Relaxed structures from a DFT study of cyclo[CCHCHCHCHCH] adsorbed on Si-terminated tetragonal WSi2(112)

They can include metastable forms and reference structures, such as a clean host or a free molecule. Learned potentials proposed many of the starting structures, and made any amorphous part.

A slab (C6H5Si60W24), relaxed in rev-vdW-DF2 with the first 48 atoms held:
95
Lattice="12.8777 0 0 -3.2607 9.6582 0 0 0 27.5" pbc="T T F"
Si 3.079 3.092 6
Si 9.518 3.092 6
Si -0.154 6.311 6
Si 6.285 6.311 6
Si 3.051 9.531 6
Si 9.49 9.531 6
Si 5.51 2.3 6.67
Si 11.949 2.3 6.67
Si 2.276 5.519 6.67
Si 8.715 5.519 6.67
Si -0.957 8.739 6.67
Si 5.482 8.739 6.67
W 1.479 1.485 7.322
W 7.918 1.485 7.322
W 4.685 4.705 7.322
W 11.124 4.705 7.322
W 1.451 7.924 7.322
W 7.89 7.924 7.322
Si 3.887 0.671 7.973
Si 10.326 0.671 7.973
Si 0.654 3.89 7.973
Si 7.093 3.89 7.973
Si 3.86 7.109 7.973
Si 10.299 7.109 7.973
Si 3.085 3.098 8.643
Si 9.524 3.098 8.643
Si -0.148 6.317 8.643
Si 6.29 6.317 8.643
Si 3.057 9.537 8.643
Si 9.496 9.537 8.643
W 5.493 2.283 9.294
W 11.932 2.283 9.294
W 2.26 5.503 9.294
W 8.699 5.503 9.294
W -0.973 8.722 9.294
W 5.465 8.722 9.294
Si 1.462 1.468 9.946
Si 7.901 1.468 9.946
Si 4.668 4.688 9.946
Si 11.107 4.688 9.946
Si 1.435 7.907 9.946
Si 7.874 7.907 9.946
Si 3.893 0.676 10.616
Si 10.332 0.676 10.616
Si 0.66 3.896 10.616
Si 7.099 3.896 10.616
Si 3.866 7.115 10.616
Si 10.304 7.115 10.616
W 3.079 3.09 11.27
W 9.512 3.096 11.266
W -0.157 6.31 11.27
W 6.284 6.31 11.271
W 3.05 9.529 11.272
W 9.497 9.525 11.262
Si 5.505 2.299 11.878
Si 11.95 2.3 11.875
Si 2.268 5.519 11.876
Si 8.707 5.521 11.876
Si -0.965 8.739 11.879
Si 5.482 8.737 11.877
Si 7.91 1.449 12.771
Si 1.462 1.455 12.767
Si 4.674 4.673 12.762
Si 11.105 4.674 12.757
Si 1.435 7.892 12.761
Si 7.866 7.904 12.792
W 3.919 0.702 13.178
W 10.354 0.696 13.159
W 0.682 3.922 13.182
W 7.123 3.923 13.184
W 3.886 7.141 13.173
W 10.323 7.139 13.178
Si 3.086 3.045 13.885
Si 9.522 3.043 13.882
Si -0.151 6.268 13.886
Si 6.274 6.291 13.878
Si 3.067 9.472 13.888
Si 9.49 9.493 13.88
Si 5.729 2.194 14.376
Si 12.08 2.241 14.364
Si 2.491 5.431 14.365
Si 8.884 5.452 14.376
Si -0.759 8.651 14.38
Si 5.663 8.677 14.51
C 5.599 8.703 16.395
H 10.2 0.737 16.553
H 4.245 7.022 16.588
C 9.599 0.008 17.103
C 4.831 7.777 17.122
C 9.57 0.045 18.497
C 4.803 7.814 18.514
H 10.149 0.801 19.032
H 4.201 7.088 19.065
C 5.541 8.778 19.204
H 5.516 8.808 20.295

A slab (C6H5Si60W24), relaxed in rev-vdW-DF2 with the first 48 atoms held:
95
Lattice="12.8777 0 0 -3.2607 9.6582 0 0 0 27.5" pbc="T T F"
Si 3.079 3.092 6
Si 9.518 3.092 6
Si -0.154 6.311 6
Si 6.285 6.311 6
Si 3.051 9.531 6
Si 9.49 9.531 6
Si 5.51 2.3 6.67
Si 11.949 2.3 6.67
Si 2.276 5.519 6.67
Si 8.715 5.519 6.67
Si -0.957 8.739 6.67
Si 5.482 8.739 6.67
W 1.479 1.485 7.322
W 7.918 1.485 7.322
W 4.685 4.705 7.322
W 11.124 4.705 7.322
W 1.451 7.924 7.322
W 7.89 7.924 7.322
Si 3.887 0.671 7.973
Si 10.326 0.671 7.973
Si 0.654 3.89 7.973
Si 7.093 3.89 7.973
Si 3.86 7.109 7.973
Si 10.299 7.109 7.973
Si 3.085 3.098 8.643
Si 9.524 3.098 8.643
Si -0.148 6.317 8.643
Si 6.29 6.317 8.643
Si 3.057 9.537 8.643
Si 9.496 9.537 8.643
W 5.493 2.283 9.294
W 11.932 2.283 9.294
W 2.26 5.503 9.294
W 8.699 5.503 9.294
W -0.973 8.722 9.294
W 5.465 8.722 9.294
Si 1.462 1.468 9.946
Si 7.901 1.468 9.946
Si 4.668 4.688 9.946
Si 11.107 4.688 9.946
Si 1.435 7.907 9.946
Si 7.874 7.907 9.946
Si 3.893 0.676 10.616
Si 10.332 0.676 10.616
Si 0.66 3.896 10.616
Si 7.099 3.896 10.616
Si 3.866 7.115 10.616
Si 10.304 7.115 10.616
W 3.085 3.087 11.262
W 9.516 3.09 11.272
W -0.16 6.315 11.266
W 6.285 6.309 11.27
W 3.048 9.529 11.271
W 9.489 9.529 11.271
Si 5.501 2.3 11.879
Si 11.948 2.299 11.877
Si 2.278 5.519 11.875
Si 8.711 5.518 11.878
Si -0.964 8.74 11.876
Si 5.474 8.738 11.876
Si 1.456 1.465 12.79
Si 7.902 1.454 12.76
Si 4.668 4.674 12.768
Si 11.116 4.668 12.772
Si 1.433 7.893 12.757
Si 7.879 7.892 12.761
W 3.912 0.7 13.178
W 10.353 0.702 13.173
W 0.681 3.915 13.159
W 7.126 3.921 13.178
W 3.888 7.141 13.182
W 10.329 7.142 13.185
Si 9.535 3.032 13.889
Si 3.079 3.053 13.88
Si -0.15 6.262 13.882
Si 6.292 6.265 13.885
Si 3.055 9.487 13.886
Si 9.48 9.509 13.877
Si 5.708 2.211 14.38
Si 8.933 5.413 14.376
Si 2.408 5.459 14.364
Si -0.789 8.672 14.376
Si 5.696 8.651 14.365
Si -0.742 2.233 14.511
C 12.07 2.246 16.396
H 10.808 0.493 16.577
H 0.438 4.009 16.567
C 11.353 1.274 17.115
C -0.125 3.244 17.111
C 11.323 1.299 18.508
C -0.157 3.271 18.505
H 0.378 4.054 19.046
H 10.763 0.537 19.052
C 12.006 2.299 19.205
H 11.98 2.318 20.296

A slab (C6H5Si60W24), relaxed in rev-vdW-DF2 with the first 48 atoms held:
95
Lattice="12.8777 0 0 -3.2607 9.6582 0 0 0 27.5" pbc="T T F"
Si 3.079 3.092 6
Si 9.518 3.092 6
Si -0.154 6.311 6
Si 6.285 6.311 6
Si 3.051 9.531 6
Si 9.49 9.531 6
Si 5.51 2.3 6.67
Si 11.949 2.3 6.67
Si 2.276 5.519 6.67
Si 8.715 5.519 6.67
Si -0.957 8.739 6.67
Si 5.482 8.739 6.67
W 1.479 1.485 7.322
W 7.918 1.485 7.322
W 4.685 4.705 7.322
W 11.124 4.705 7.322
W 1.451 7.924 7.322
W 7.89 7.924 7.322
Si 3.887 0.671 7.973
Si 10.326 0.671 7.973
Si 0.654 3.89 7.973
Si 7.093 3.89 7.973
Si 3.86 7.109 7.973
Si 10.299 7.109 7.973
Si 3.085 3.098 8.643
Si 9.524 3.098 8.643
Si -0.148 6.317 8.643
Si 6.29 6.317 8.643
Si 3.057 9.537 8.643
Si 9.496 9.537 8.643
W 5.493 2.283 9.294
W 11.932 2.283 9.294
W 2.26 5.503 9.294
W 8.699 5.503 9.294
W -0.973 8.722 9.294
W 5.465 8.722 9.294
Si 1.462 1.468 9.946
Si 7.901 1.468 9.946
Si 4.668 4.688 9.946
Si 11.107 4.688 9.946
Si 1.435 7.907 9.946
Si 7.874 7.907 9.946
Si 3.893 0.676 10.616
Si 10.332 0.676 10.616
Si 0.66 3.896 10.616
Si 7.099 3.896 10.616
Si 3.866 7.115 10.616
Si 10.304 7.115 10.616
W 3.077 3.09 11.272
W 9.524 3.087 11.262
W -0.154 6.309 11.27
W 6.279 6.315 11.266
W 3.051 9.529 11.271
W 9.487 9.529 11.271
Si 5.508 2.299 11.878
Si 11.94 2.3 11.879
Si 2.272 5.518 11.878
Si 8.716 5.519 11.875
Si -0.965 8.737 11.876
Si 5.475 8.739 11.876
Si 1.463 1.453 12.76
Si 7.896 1.466 12.788
Si 4.676 4.667 12.772
Si 11.107 4.673 12.768
Si 1.44 7.892 12.761
Si 7.872 7.893 12.757
W 3.913 0.701 13.172
W 10.351 0.7 13.178
W 0.687 3.92 13.178
W 7.12 3.914 13.16
W 3.89 7.142 13.185
W 10.327 7.141 13.183
Si 3.096 3.03 13.889
Si 9.518 3.053 13.881
Si -0.147 6.264 13.885
Si 6.288 6.261 13.882
Si 3.042 9.508 13.875
Si 9.494 9.486 13.886
Si -0.73 2.211 14.38
Si 2.497 5.411 14.375
Si 8.848 5.458 14.364
Si -0.743 8.651 14.366
Si 5.653 8.67 14.376
Si 5.703 2.227 14.511
C 5.618 2.235 16.396
H 4.499 0.386 16.56
H 6.713 4.094 16.585
C 4.971 1.208 17.106
C 6.205 3.286 17.12
C 4.916 1.231 18.497
C 6.146 3.311 18.514
H 4.41 0.426 19.034
H 6.604 4.137 19.062
C 5.503 2.283 19.204
H 5.457 2.302 20.294

A slab (C6H5Si60W24), relaxed in rev-vdW-DF2 with the first 48 atoms held:
95
Lattice="12.8777 0 0 -3.2607 9.6582 0 0 0 27.5" pbc="T T F"
Si 3.079 3.092 6
Si 9.518 3.092 6
Si -0.154 6.311 6
Si 6.285 6.311 6
Si 3.051 9.531 6
Si 9.49 9.531 6
Si 5.51 2.3 6.67
Si 11.949 2.3 6.67
Si 2.276 5.519 6.67
Si 8.715 5.519 6.67
Si -0.957 8.739 6.67
Si 5.482 8.739 6.67
W 1.479 1.485 7.322
W 7.918 1.485 7.322
W 4.685 4.705 7.322
W 11.124 4.705 7.322
W 1.451 7.924 7.322
W 7.89 7.924 7.322
Si 3.887 0.671 7.973
Si 10.326 0.671 7.973
Si 0.654 3.89 7.973
Si 7.093 3.89 7.973
Si 3.86 7.109 7.973
Si 10.299 7.109 7.973
Si 3.085 3.098 8.643
Si 9.524 3.098 8.643
Si -0.148 6.317 8.643
Si 6.29 6.317 8.643
Si 3.057 9.537 8.643
Si 9.496 9.537 8.643
W 5.493 2.283 9.294
W 11.932 2.283 9.294
W 2.26 5.503 9.294
W 8.699 5.503 9.294
W -0.973 8.722 9.294
W 5.465 8.722 9.294
Si 1.462 1.468 9.946
Si 7.901 1.468 9.946
Si 4.668 4.688 9.946
Si 11.107 4.688 9.946
Si 1.435 7.907 9.946
Si 7.874 7.907 9.946
Si 3.893 0.676 10.616
Si 10.332 0.676 10.616
Si 0.66 3.896 10.616
Si 7.099 3.896 10.616
Si 3.866 7.115 10.616
Si 10.304 7.115 10.616
W 3.073 3.096 11.266
W 9.518 3.09 11.27
W -0.155 6.31 11.271
W 6.282 6.309 11.271
W 3.058 9.525 11.262
W 9.489 9.529 11.272
Si 5.511 2.299 11.875
Si 11.944 2.298 11.878
Si 2.269 5.52 11.876
Si 8.707 5.518 11.876
Si -0.958 8.737 11.877
Si 5.474 8.739 11.879
Si 1.471 1.448 12.772
Si 7.902 1.454 12.768
Si 4.666 4.674 12.757
Si 11.112 4.673 12.761
Si 1.428 7.904 12.791
Si 7.875 7.892 12.76
W 3.915 0.695 13.159
W 10.359 0.701 13.178
W 0.684 3.923 13.185
W 7.121 3.922 13.182
W 3.885 7.139 13.178
W 10.325 7.141 13.173
Si 3.083 3.043 13.882
Si 9.525 3.045 13.885
Si -0.165 6.291 13.878
Si 6.288 6.267 13.886
Si 3.051 9.492 13.88
Si 9.507 9.471 13.889
Si -0.711 2.194 14.376
Si 5.641 2.24 14.364
Si 8.929 5.431 14.365
Si 2.444 5.453 14.376
Si 5.681 8.65 14.38
Si -0.773 8.674 14.511
C -0.843 8.697 16.395
H 3.677 0.792 16.56
H -2.12 6.955 16.583
C 3.107 0.035 17.106
C -1.571 7.736 17.118
C 3.068 0.072 18.5
C -1.607 7.771 18.511
H 3.608 0.855 19.038
H -2.176 7.017 19.058
C -0.918 8.769 19.204
H -0.949 8.797 20.294
